Relaxed surfaces of Li2CuAs (P63/mmc)

Miller indices refer to the conventional cell with roughly a = 4.2 Å, c = 7.8 Å. A slab's termination, or an adsorbate's site, needn't be the most stable one. Unless it was free, the lattice is the bulk crystal's, which may come from another functional.

A (0001) slab (4 As, 4 Cu and 8 Li atoms), relaxed in r2SCAN:
16
Lattice="4.1526 0 0 -2.0763 3.5963 0 0 0 28.6297" pbc="T T F"
Li 0 2.398 7.152
As 2.076 1.199 8.326
Cu 0 0 8.391
Li 0 2.398 9.696
Li 2.076 1.199 11.031
Cu 0 0 12.326
As 0 2.398 12.338
Li 2.076 1.199 13.63
Li 0 2.398 15
Cu 0 0 16.304
As 2.076 1.199 16.292
Li 0 2.398 17.598
Li 2.076 1.199 18.934
Cu 0 0 20.239
As 0 2.398 20.304
Li 2.076 1.199 21.478
